Relaxed surfaces of Nb4TaB6 (Amm2)

Miller indices refer to the conventional cell with roughly a = 3.3 Å, b = 3.1 Å, c = 22.8 Å. A slab's termination, or an adsorbate's site, needn't be the most stable one. Unless it was free, the lattice is the bulk crystal's, which may come from another functional.

A (001) slab (6 B, 4 Nb and 1 Ta atoms), relaxed in r2SCAN with the first 3 atoms held:
11
Lattice="3.1517 0 0 0 3.3015 0 0 0 24.4595" pbc="T T F"
Nb 0 0 11.803
B 1.576 1.651 12.536
B 0 1.651 13.501
Nb 0 1.651 7.465
B 1.576 0 8.215
B 0 0 9.183
Ta 1.576 1.651 9.952
Nb 1.576 0 14.394
B 0 1.651 15.339
B 1.576 1.651 16.252
Nb 0 0 16.954

A (001) slab with H added as an adsorbate (24 B, 1 H, 16 Nb and 4 Ta atoms), relaxed in r2SCAN with the first 28 atoms held:
45
Lattice="0 6.603 0 -6.3035 -3.3015 0 0 0 24.4595" pbc="T T F"
Nb -3.152 0 6.256
Nb 0 0 6.256
Nb -3.152 3.302 6.256
Nb 0 3.302 6.256
B -4.728 -1.651 6.958
B -4.728 1.651 6.958
B -1.576 1.651 6.958
B -1.576 4.952 6.958
B -3.152 -1.651 7.87
B -3.152 1.651 7.87
B 0 1.651 7.87
B 0 4.952 7.87
Nb -4.728 0 8.816
Nb -1.576 0 8.816
Nb -4.728 3.302 8.816
Nb -1.576 3.302 8.816
B -3.152 -1.651 9.709
B -3.152 1.651 9.709
B 0 1.651 9.709
B 0 4.952 9.709
B -4.728 -1.651 10.674
B -4.728 1.651 10.674
B -1.576 1.651 10.674
B -1.576 4.952 10.674
Nb -3.152 0 11.406
Nb 0 0 11.406
Nb -3.152 3.302 11.406
Nb 0 3.302 11.406
Ta -4.728 -1.651 13.219
Ta -4.728 1.65 13.245
Ta -1.59 1.651 13.266
Ta -1.562 4.952 13.266
B -3.148 -0.013 14.024
B -0.004 0.013 14.024
B -3.148 3.314 14.024
B -0.004 3.288 14.024
B -4.728 0.019 14.943
B -4.728 3.282 14.943
B -1.576 0 15.018
B -1.576 3.302 15.018
Nb -6.273 1.651 15.719
Nb -3.182 1.651 15.719
Nb -6.156 -1.651 15.803
Nb -3.299 -1.651 15.803
H -4.728 -1.651 17.151

A (001) slab with H added as an adsorbate (24 B, 1 H, 16 Nb and 4 Ta atoms), relaxed in r2SCAN with the first 28 atoms held:
45
Lattice="0 6.603 0 -6.3035 -3.3015 0 0 0 24.4595" pbc="T T F"
Nb -3.152 -1.651 6.215
Nb -3.152 1.651 6.215
Nb 0 1.651 6.215
Nb 0 4.952 6.215
B -4.728 0 6.965
B -1.576 0 6.965
B -4.728 3.302 6.965
B -1.576 3.302 6.965
B -3.152 0 7.933
B 0 0 7.933
B -3.152 3.302 7.933
B 0 3.302 7.933
Ta -4.728 -1.651 8.702
Ta -4.728 1.651 8.702
Ta -1.576 1.651 8.702
Ta -1.576 4.952 8.702
Nb -3.152 0 10.553
Nb 0 0 10.553
Nb -3.152 3.302 10.553
Nb 0 3.302 10.553
B -4.728 -1.651 11.286
B -4.728 1.651 11.286
B -1.576 1.651 11.286
B -1.576 4.952 11.286
B -3.152 -1.651 12.251
B -3.152 1.651 12.251
B 0 1.651 12.251
B 0 4.952 12.251
Nb -4.728 0 13.142
Nb -1.577 0 13.15
Nb -4.728 3.302 13.131
Nb -1.575 3.302 13.15
B -0.007 1.643 14.092
B -3.144 1.658 14.092
B -3.144 4.945 14.092
B -0.007 4.96 14.092
B -4.728 -1.613 14.954
B -4.728 1.613 14.954
B -1.576 1.651 15.028
B -1.576 4.952 15.029
Nb -6.298 0 15.689
Nb -3.158 0 15.689
Nb -6.195 3.302 15.753
Nb -3.261 3.302 15.753
H -4.728 3.301 17.07

A (001) slab with H added as an adsorbate (24 B, 1 H, 16 Nb and 4 Ta atoms), relaxed in r2SCAN with the first 28 atoms held:
45
Lattice="0 6.603 0 -6.3035 -3.3015 0 0 0 24.4595" pbc="T T F"
Nb -3.152 0 6.256
Nb 0 0 6.256
Nb -3.152 3.302 6.256
Nb 0 3.302 6.256
B -4.728 -1.651 6.958
B -4.728 1.651 6.958
B -1.576 1.651 6.958
B -1.576 4.952 6.958
B -3.152 -1.651 7.87
B -3.152 1.651 7.87
B 0 1.651 7.87
B 0 4.952 7.87
Nb -4.728 0 8.816
Nb -1.576 0 8.816
Nb -4.728 3.302 8.816
Nb -1.576 3.302 8.816
B -3.152 -1.651 9.709
B -3.152 1.651 9.709
B 0 1.651 9.709
B 0 4.952 9.709
B -4.728 -1.651 10.674
B -4.728 1.651 10.674
B -1.576 1.651 10.674
B -1.576 4.952 10.674
Nb -3.152 0 11.406
Nb 0 0 11.406
Nb -3.152 3.302 11.406
Nb 0 3.302 11.406
Ta -4.73 -1.651 13.247
Ta -1.574 1.651 13.247
Ta -4.738 1.651 13.26
Ta -1.566 4.952 13.26
B -3.152 0 13.996
B 0 0.005 14.033
B -3.152 3.302 13.996
B 0 3.296 14.033
B -4.732 0.001 14.989
B -1.571 -0.001 14.989
B -4.732 3.301 14.989
B -1.571 3.302 14.989
Nb -3.177 -1.651 15.693
Nb -3.127 1.651 15.693
Nb 0 1.651 15.847
Nb 0 4.952 15.767
H 0 1.651 17.702
